Relaxed structures: P63/mmc InGaO3(0001) on I4/mmm Bi2O2Te(112)

4 cells of InGaO3(0001) on 1 of Bi2O2Te(112), with [01-10] along [1-10]; the film is strained by +4.5% and −2.2% in the plane and −1.0% along its normal. The learned potential PET-MAD placed the film on the substrate, for up to three pairs of terminations. DFT then relaxed up to 6 Å on each side of the interface, with the rest of the substrate held and the rest of the film rigid, and the same atoms of each slab alone.

The interface (18 Bi, 12 Ga, 12 In, 54 O and 9 Te atoms), relaxed in r2SCAN+rVV10:
105
Lattice="5.6281 0 0 0 6.9438 0 0 0 56" pbc="T T F"
Bi 2.813 0.49 7.51
Te 5.622 2.127 7.767
O 1.483 5.734 7.945
O 4.141 5.734 7.944
Bi 2.811 4.105 8.641
Bi 5.626 6.269 9.474
Te 2.813 1.046 10.396
O 1.426 4.499 10.408
O 4.198 4.499 10.407
Bi -0.001 2.866 11.135
Bi 2.814 5.064 12.181
O 1.407 3.371 12.969
O 4.221 3.371 12.969
Te 0 6.842 12.969
Bi 2.814 1.677 13.757
Bi 0 3.924 14.753
O 1.407 2.23 15.541
O 4.221 2.23 15.541
Te 2.814 5.702 15.541
Bi 0 0.536 16.33
Bi 2.814 2.784 17.326
O 1.407 1.09 18.114
O 4.221 1.09 18.114
Te 0 4.562 18.114
Bi 2.814 6.34 18.902
Bi 0 1.643 19.898
Te 2.814 3.421 20.687
O 1.407 6.893 20.687
O 4.221 6.893 20.687
Bi 0 5.199 21.475
Bi 2.814 0.503 22.471
Te 0 2.281 23.259
O 1.407 5.753 23.259
O 4.221 5.753 23.259
Bi 2.97 4.034 24.164
Bi 0.065 6.299 24.94
Te 2.752 1.227 25.815
O 4.279 4.643 25.873
O 1.484 4.702 25.851
Bi 0.384 2.995 26.791
Bi 2.826 5.402 27.661
Te 5.487 0.065 28.147
O 2.048 3.447 28.336
O 5.012 3.784 29.169
Bi 3.693 2.146 29.701
O 1.985 5.507 29.945
Ga 1.019 3.861 30.08
Ga 1.104 0.132 30.347
O 1.565 1.969 30.411
O 3.865 2.117 31.914
O 0.916 3.908 31.984
O 0.887 0.191 32.143
O 3.797 5.58 32.192
In 1.858 2.086 32.944
In 4.691 3.858 33.101
In 4.668 0.297 33.208
In 1.941 5.509 33.162
O 2.75 0.425 34.119
O 5.616 2.082 34.075
O 2.776 3.718 34.106
O 0.042 5.516 34.173
Ga 2.861 0.333 36.058
O 4.78 0.333 36.058
Ga 0.047 2.069 36.058
O 1.966 2.068 36.058
Ga 2.861 3.805 36.058
O 4.78 3.804 36.058
Ga 0.047 5.541 36.058
O 1.966 5.54 36.058
O 2.808 0.332 38.001
O 5.623 2.068 38.001
O 2.808 3.804 38.001
O 5.623 5.54 38.001
In 4.705 0.332 39.034
In 1.891 2.068 39.034
In 4.705 3.804 39.034
In 1.891 5.54 39.034
O 0.972 0.331 40.069
O 3.786 2.067 40.069
O 0.972 3.802 40.069
O 3.786 5.538 40.069
Ga 0.918 0.332 42.012
O 4.627 0.331 42.013
O 1.813 2.067 42.013
Ga 3.732 2.067 42.012
Ga 0.918 3.803 42.012
O 4.627 3.803 42.013
O 1.813 5.539 42.013
Ga 3.732 5.539 42.012
O 3.817 2.068 43.924
O 3.817 5.54 43.924
O 0.962 0.331 43.983
O 0.962 3.803 43.983
In 4.674 0.332 44.906
In 4.674 3.804 44.906
In 1.95 2.068 45.056
In 1.95 5.54 45.056
O 2.862 0.334 45.995
O 2.862 3.806 45.995
O 5.611 2.068 46.084
O 5.611 5.54 46.084
Ga 5.335 2.068 47.88
Ga 5.335 5.54 47.88
O 5.294 0.331 48.504
O 5.294 3.803 48.504

The strained slab of P63/mmc InGaO3(0001) alone (12 Ga, 12 In and 36 O atoms), relaxed in r2SCAN+rVV10:
60
Lattice="5.6281 0 0 0 6.9438 0 0 0 32" pbc="T T F"
O 1.347 2.078 6.552
O 1.347 5.55 6.553
Ga 1.305 0.342 7.172
Ga 1.305 3.814 7.172
O 0.998 0.343 8.956
O 3.743 2.079 9.037
O 0.998 3.814 8.956
O 3.743 5.551 9.037
In 4.659 0.343 9.981
In 4.658 3.815 9.981
In 1.934 2.079 10.136
In 1.933 5.551 10.136
O 2.792 0.343 11.114
O 0.015 2.079 11.053
O 2.792 3.815 11.114
O 0.015 5.551 11.053
Ga 2.88 0.343 13.023
O 4.799 0.343 13.023
Ga 0.066 2.079 13.023
O 1.985 2.079 13.023
Ga 2.88 3.815 13.023
O 4.799 3.815 13.023
Ga 0.066 5.551 13.023
O 1.985 5.551 13.023
O 2.828 0.343 14.966
O 0.013 2.079 14.966
O 2.828 3.815 14.966
O 0.013 5.551 14.966
In 4.724 0.343 15.999
In 1.91 2.078 15.999
In 4.724 3.814 15.999
In 1.91 5.55 15.999
O 0.991 0.341 17.034
O 3.805 2.077 17.034
O 0.991 3.813 17.034
O 3.805 5.549 17.034
Ga 0.937 0.342 18.977
O 4.646 0.341 18.977
O 1.832 2.077 18.977
Ga 3.751 2.078 18.977
Ga 0.937 3.814 18.977
O 4.646 3.813 18.977
O 1.832 5.549 18.977
Ga 3.751 5.55 18.977
O 0.981 0.342 20.948
O 3.836 2.079 20.889
O 0.981 3.813 20.948
O 3.836 5.551 20.889
In 4.693 0.342 21.871
In 4.693 3.814 21.871
In 1.969 2.079 22.021
In 1.969 5.551 22.021
O 2.881 0.344 22.96
O 0.001 2.079 23.049
O 2.881 3.816 22.96
O 0.001 5.551 23.049
Ga 5.354 2.078 24.845
Ga 5.354 5.55 24.845
O 5.313 0.342 25.469
O 5.313 3.814 25.469
